Relaxed crystal structures

AgTaO3 (Pm-3m), relaxed in r2SCAN+rVV10:
{"group": "Pm-3m", "cell": {"a": 3.948}, "sites": [["Ag", "1a", 0, 0, 0], ["Ta", "1b", 0.5, 0.5, 0.5], ["O", "3c", 0, 0.5, 0.5]]}

NaTaO3 (R-3c), relaxed in r2SCAN+rVV10:
{"group": "R-3c", "cell": {"a": 5.474, "c": 13.538}, "sites": [["Na", "6a", 0, 0, 0.25], ["Ta", "6b", 0, 0, 0], ["O", "18e", 0.432, 0, 0.25]]}

LiTaO3 (R-3c), relaxed in r2SCAN+rVV10:
{"group": "R-3c", "cell": {"a": 5.167, "c": 13.651}, "sites": [["Li", "6a", 0, 0, 0.25], ["Ta", "6b", 0, 0, 0], ["O", "18e", 0.3774, 0, 0.25]]}

NaTaO3 (Imma), relaxed in r2SCAN+rVV10:
{"group": "Imma", "cell": {"a": 5.546, "b": 7.698, "c": 5.474}, "sites": [["Na", "4e", 0, 0.25, 0.512], ["Ta", "4a", 0, 0, 0], ["O", "4e", 0, 0.25, 0.0835], ["O", "8g", 0.25, 0.9563, 0.25]]}
